Relaxed structures: Pm-3m ScRh3(100) on R-3m NaYS2(10-14)

2 cells of ScRh3(100) on 1 of NaYS2(10-14), with [010] along [1-210]; the film is strained by +2.7% and +1.7% in the plane and −2.5% along its normal. The learned potential PET-MAD placed the film on the substrate, for up to three pairs of terminations. DFT then relaxed up to 6 Å on each side of the interface, with the rest of the substrate held and the rest of the film rigid, and the same atoms of each slab alone.

The interface (7 Na, 18 Rh, 14 S, 6 Sc and 7 Y atoms), relaxed in r2SCAN+rVV10:
52
Lattice="3.9587 0 0 0 7.9919 0 0 0 43.2" pbc="T T F"
S 1.982 6.346 7.437
S 1.98 2.053 7.636
Na 0.003 4.247 7.558
Y 0.002 0.126 7.721
S 0 0.292 10.361
Y 1.979 2.21 10.366
Na 1.978 6.169 10.355
S 3.958 4.085 10.456
S 1.979 2.248 13.127
Na 0 0.148 13.198
Y 0 4.144 13.198
S 1.979 6.041 13.268
S 0 4.208 15.939
Na 1.979 2.109 16.01
Y 1.979 6.105 16.01
S 0 0.01 16.081
Y 0 0.074 18.822
Na 0 4.07 18.822
S 1.979 6.169 18.752
S 1.979 1.971 18.893
S 3.958 0.116 21.546
Na 1.978 6.005 21.594
Y 1.978 2.033 21.673
S 3.958 3.928 21.683
Na 3.956 7.967 24.207
Y 3.957 3.966 24.421
S 1.978 1.98 24.495
S 1.977 6.006 25.023
Rh 1.976 0.062 26.359
Rh 3.956 2.029 26.415
Rh 1.977 4.017 26.427
Rh 3.956 6.018 26.37
Sc 3.955 0.034 28.231
Rh 1.976 2.026 28.28
Sc 3.956 4.029 28.267
Rh 1.976 6.048 28.295
Rh 1.976 0.039 30.147
Rh 3.956 2.026 30.145
Rh 1.976 4.03 30.148
Rh 3.956 6.034 30.148
Sc 3.954 0.034 32.019
Rh 1.976 2.032 32.04
Sc 3.954 4.03 32.019
Rh 1.976 6.028 32.04
Rh 1.977 0.032 33.924
Rh 3.957 2.031 33.922
Rh 1.977 4.028 33.924
Rh 3.957 6.027 33.922
Rh 1.979 2.03 35.732
Rh 1.979 6.026 35.732
Sc 0 0.033 35.772
Sc 0 4.029 35.772

The strained slab of Pm-3m ScRh3(100) alone (18 Rh and 6 Sc atoms), relaxed in r2SCAN+rVV10:
24
Lattice="3.9587 0 0 0 7.9919 0 0 0 22.4" pbc="T T F"
Rh 1.972 0.021 6.541
Rh 3.951 2.022 6.537
Rh 1.972 4.017 6.541
Rh 3.951 6.018 6.537
Sc 3.951 0.024 8.324
Sc 3.951 4.02 8.324
Rh 1.972 2.021 8.367
Rh 1.972 6.017 8.367
Rh 1.972 0.023 10.231
Rh 3.951 2.022 10.231
Rh 1.972 4.019 10.231
Rh 3.951 6.017 10.231
Sc 3.95 0.024 12.103
Rh 1.972 2.022 12.124
Sc 3.95 4.02 12.103
Rh 1.972 6.018 12.124
Rh 1.972 0.022 14.008
Rh 3.952 2.021 14.006
Rh 1.972 4.018 14.008
Rh 3.952 6.017 14.006
Rh 1.974 2.02 15.816
Rh 1.974 6.016 15.816
Sc 3.954 0.023 15.856
Sc 3.954 4.019 15.856

The interface (7 Na, 18 Rh, 14 S, 6 Sc and 7 Y atoms), relaxed in r2SCAN+rVV10:
52
Lattice="3.9587 0 0 0 7.9919 0 0 0 43.2" pbc="T T F"
S 1.982 6.346 7.348
S 1.98 2.053 7.546
Na 0.003 4.247 7.469
Y 0.002 0.126 7.632
S 0 0.292 10.272
Y 1.979 2.21 10.277
Na 1.978 6.169 10.266
S 3.958 4.085 10.367
S 1.979 2.248 13.038
Na 0 0.148 13.109
Y 0 4.144 13.109
S 1.979 6.041 13.18
Na 1.979 2.109 15.921
S 0 4.208 15.85
Y 1.979 6.105 15.921
S 0 0.01 15.992
Y 0 0.074 18.733
Na 0 4.07 18.733
S 1.979 6.169 18.662
S 1.979 1.971 18.804
S 0 0.118 21.475
Na 1.979 6.011 21.487
Y 1.979 2.027 21.562
S 3.958 3.922 21.556
Na 3.958 7.93 24.111
Y 3.958 4.025 24.234
S 1.979 2.072 24.534
S 1.979 5.904 24.795
Rh 3.958 2.051 26.357
Rh 3.958 5.969 26.439
Sc 1.979 0.022 26.646
Sc 1.979 3.981 26.772
Rh 3.958 0.012 28.386
Rh 1.979 1.971 28.382
Rh 3.958 3.991 28.427
Rh 1.979 6.03 28.38
Sc 1.978 0.004 30.287
Rh 3.958 1.991 30.29
Sc 1.978 3.997 30.288
Rh 3.958 6.001 30.287
Rh 3.957 0.002 32.178
Rh 1.979 2.002 32.179
Rh 3.957 3.997 32.178
Rh 1.979 5.998 32.179
Sc 1.981 0.007 34.064
Rh 3.958 2.002 34.09
Sc 1.981 4.003 34.064
Rh 3.958 5.997 34.09
Rh 0.001 3.993 35.849
Rh 0.001 7.989 35.849
Rh 1.979 2.003 35.853
Rh 1.979 5.999 35.853

The strained slab of Pm-3m ScRh3(100) alone (18 Rh and 6 Sc atoms), relaxed in r2SCAN+rVV10:
24
Lattice="3.9587 0 0 0 7.9919 0 0 0 22.4" pbc="T T F"
Sc 1.978 0.004 6.494
Sc 1.978 3.998 6.495
Rh 3.957 2.001 6.667
Rh 3.958 5.997 6.667
Rh 3.957 0.003 8.38
Rh 1.978 2.001 8.384
Rh 3.957 3.998 8.38
Rh 1.978 5.997 8.383
Sc 1.977 0.003 10.282
Rh 3.957 2.001 10.345
Sc 1.977 4 10.282
Rh 3.957 5.997 10.345
Rh 3.956 0.002 12.181
Rh 1.978 2.002 12.183
Rh 3.956 3.998 12.181
Rh 1.978 5.998 12.183
Sc 1.979 0.007 14.067
Rh 3.957 2.002 14.093
Sc 1.979 4.003 14.067
Rh 3.957 5.998 14.093
Rh 1.978 2.003 15.857
Rh 3.958 3.993 15.852
Rh 1.978 5.999 15.857
Rh 3.958 7.989 15.852
